Relaxed structures: I4/mmm WSi2(110) on P63/mmc AlTi4N3(0001)

3 cells of WSi2(110) on 7 of AlTi4N3(0001), with [3-3-1] along [5-4-10]; the film is strained by +1.1% and +0.4% in the plane and −0.1% along its normal. The learned potential PET-MAD placed the film on the substrate, for up to three pairs of terminations. DFT then relaxed up to 6 Å on each side of the interface, with the rest of the substrate held and the rest of the film rigid, and the same atoms of each slab alone.

The interface (7 Al, 21 N, 36 Si, 28 Ti and 18 W atoms), relaxed in r2SCAN+rVV10:
110
Lattice="-1.4892 7.7383 0 -5.957 -5.1589 0 0 0 36" pbc="T T F"
Al -5.961 -1.724 6.509
Al -2.982 -1.724 6.509
Al -4.472 0.855 6.509
Al -1.493 0.855 6.509
Al -5.961 3.435 6.509
Al -2.982 3.435 6.509
Al -1.493 6.014 6.509
Ti -4.472 -2.581 8.73
Ti -5.961 -0.001 8.73
Ti -2.983 -0.001 8.73
Ti -0.004 -0.001 8.73
Ti -4.472 2.578 8.73
Ti -1.494 2.578 8.73
Ti -2.983 5.157 8.73
N -5.961 -3.44 9.883
N -4.471 -0.861 9.883
N -1.493 -0.861 9.883
N -5.961 1.719 9.883
N -2.982 1.719 9.883
N -4.471 4.298 9.883
N -1.493 4.298 9.883
Ti -5.964 -1.721 11.079
Ti -2.985 -1.721 11.079
Ti -4.474 0.859 11.079
Ti -1.496 0.859 11.079
Ti -5.964 3.438 11.079
Ti -2.985 3.438 11.079
Ti -1.496 6.018 11.079
N -4.475 -2.578 12.318
N -5.961 -0.006 12.324
N -2.985 -0.002 12.328
N -0.01 -0.005 12.322
N -4.471 2.574 12.319
N -1.498 2.576 12.326
N -2.981 5.16 12.325
Ti -5.972 -3.449 13.577
Ti -4.465 -0.856 13.602
Ti -1.509 -0.859 13.598
Ti -5.955 1.705 13.573
Ti -2.975 1.709 13.6
Ti -4.474 4.308 13.573
Ti -1.499 4.293 13.571
N -5.958 3.433 14.688
N -5.938 -1.733 14.774
N -2.966 -1.723 14.809
N -4.488 0.837 14.805
N -1.503 0.877 14.819
N -3.01 3.415 14.771
N -1.494 6.041 14.775
Ti -5.936 -5.108 15.909
Ti -4.437 -2.625 15.907
Ti -4.524 2.553 15.897
Ti -2.941 5.117 15.925
Ti -6.015 -0.031 15.967
Ti -3 0 15.997
Ti -1.486 2.648 15.96
Si -5.965 3.46 18.091
Si -1.504 4.327 18.139
Si -5.395 0.977 18.228
Si -0.949 1.629 18.232
Si -4.029 5.171 18.242
W -4.973 -1.635 18.305
W -3.406 2.59 18.307
W -2.029 6.844 18.319
Si -2.958 0.006 18.462
W -5.703 -3.853 20.509
Si -3.733 -2.136 20.51
Si -6.208 -1.269 20.488
W -4.229 0.459 20.55
Si -6.696 1.308 20.495
Si -2.225 2.168 20.512
Si -4.711 3.033 20.485
W -2.725 4.737 20.53
Si -1.716 -0.434 20.562
W -4.962 -1.704 22.782
Si -2.984 0.019 22.794
Si -5.456 0.872 22.792
Si -0.977 1.734 22.774
W -3.473 2.591 22.781
Si -5.96 3.458 22.777
Si -1.494 4.312 22.775
Si -3.96 5.167 22.776
W -1.977 6.894 22.785
W -5.705 -3.856 25.041
Si -3.732 -2.132 25.042
Si -6.189 -1.28 25.041
Si -1.722 -0.421 25.041
W -4.216 0.443 25.041
Si -6.71 1.307 25.042
Si -2.243 2.167 25.042
Si -4.7 3.019 25.041
W -2.727 4.742 25.041
W -4.96 -1.704 27.241
W -3.471 2.595 27.241
W -1.982 6.894 27.241
Si -2.979 0.016 27.312
Si -5.454 0.874 27.313
Si -0.986 1.734 27.313
Si -5.957 3.455 27.312
Si -1.49 4.315 27.312
Si -3.964 5.173 27.313
W -5.705 -3.856 29.428
W -4.215 0.443 29.428
W -2.726 4.742 29.428
Si -3.748 -2.125 29.579
Si -6.178 -1.282 29.581
Si -1.711 -0.422 29.581
Si -6.727 1.314 29.579
Si -2.259 2.174 29.579
Si -4.689 3.017 29.581

The strained slab of I4/mmm WSi2(110) alone (36 Si and 18 W atoms), relaxed in r2SCAN+rVV10:
54
Lattice="-1.4892 7.7383 0 -5.957 -5.1589 0 0 0 25.6" pbc="T T F"
Si -3.009 0.011 7.111
Si -5.432 0.85 7.111
Si -0.964 1.71 7.111
Si -5.987 3.45 7.111
Si -1.52 4.31 7.111
Si -3.942 5.149 7.111
W -4.965 -1.719 7.256
W -3.476 2.58 7.256
W -1.986 6.879 7.256
W -5.709 -3.868 9.428
Si -3.734 -2.145 9.379
Si -6.196 -1.293 9.379
Si -1.728 -0.433 9.379
W -4.22 0.431 9.428
Si -6.712 1.294 9.379
Si -2.245 2.154 9.379
Si -4.706 3.007 9.379
W -2.731 4.73 9.428
W -4.965 -1.719 11.669
Si -2.983 0.002 11.66
Si -5.457 0.859 11.66
Si -0.99 1.719 11.66
W -3.476 2.58 11.668
Si -5.962 3.441 11.66
Si -1.494 4.301 11.66
Si -3.968 5.158 11.66
W -1.986 6.879 11.669
W -5.71 -3.869 13.922
Si -3.736 -2.146 13.923
Si -6.194 -1.294 13.922
Si -1.726 -0.434 13.922
W -4.22 0.43 13.922
Si -6.715 1.294 13.923
Si -2.247 2.154 13.923
Si -4.705 3.005 13.922
W -2.731 4.729 13.922
W -4.965 -1.717 16.122
W -3.476 2.582 16.122
W -1.986 6.881 16.122
Si -2.983 0.002 16.193
Si -5.458 0.861 16.194
Si -0.99 1.721 16.194
Si -5.962 3.442 16.193
Si -1.494 4.302 16.193
Si -3.969 5.16 16.194
W -5.709 -3.869 18.309
W -4.22 0.43 18.309
W -2.731 4.729 18.309
Si -3.753 -2.139 18.46
Si -6.183 -1.295 18.461
Si -1.715 -0.435 18.461
Si -6.731 1.301 18.46
Si -2.264 2.16 18.46
Si -4.694 3.004 18.461
